Monoclinic Al3InS4Se2 from first principles

Al3InS4Se2 was built from In2S2Se (I41md; itself a constructed crystal) by replacing 75% of the In by Al in an ordered pattern.

How was it computed?
Our DFT code relaxed the cell in r2SCAN, with our DFT code's soft PAW datasets, plane waves to 500 eV, Gaussian smearing of 0.02 eV. That geometry also served for the hybrid HSE06 (our DFT code). A copy was also relaxed with PBEsol (our DFT code).

Computing times, on virtual CPUs of a shared AMD EPYC server
Method | k-points | One run
r2SCAN (our DFT code) | 5×5×5 | 2.1 min on 1 CPU
PBEsol (our DFT code) | 5×5×5 | 72 s on 1 CPU
r2SCAN+D4 (VASP) | 5×5×5 | not given
TASK (GPAW) | 5×5×5 | not given
HSE06 (our DFT code) | 3×3×3 | 64 s on 1 CPU
One run is the wall time to compute the 10-atom cell from scratch, at fixed geometry with those k-points, plus any analysis of its bands, orbitals and charges, which differs between methods.

The formation energy's elemental references include the S8 molecule.

Where are the atoms?
data_Al3InS4Se2
_symmetry_space_group_name_H-M 'Cm'
_symmetry_Int_Tables_number 8
_cell_length_a 12.523
_cell_length_b 6.896
_cell_length_c 7.131
_cell_angle_alpha 90
_cell_angle_beta 121.87
_cell_angle_gamma 90
loop_
_atom_site_label
_atom_site_fract_x
_atom_site_fract_y
_atom_site_fract_z
S1 0.2853 0.2513 0.7962
S2 0.0229 0 0.2705
S3 0.0412 0 0.8136
Se1 0.3958 0 0.358
Se2 0.6251 0 0.1241
Al1 0.4975 0.2776 0.0082
In1 0.2568 0 0.5127
Al2 0.2541 0 0.9736

Al has 3 S at 2.27 to 2.32 and 1 Se at 2.35 Å; In has 3 S at 2.49 to 2.54 and 1 Se at 2.51 Å.

What does the calculation predict?
Band gap (eV): r2SCAN gives 2.68, HSE06 gives 3.24, PBEsol gives 2.13
Formation energy (eV/atom): r2SCAN gives −1.068, PBEsol gives −0.869
Volume per atom (Å³): r2SCAN gives 26.15, PBEsol gives 25.47
Mean static permittivity: r2SCAN gives 7.0, PBEsol gives 7.9
Bulk modulus (GPa): PBEsol gives 26
Harmonic-mean electron mass (m_e): r2SCAN gives 0.363, PBEsol gives 0.305

What is known of its stability?
At 0 K, r2SCAN finds no imaginary vibration at the zone centre.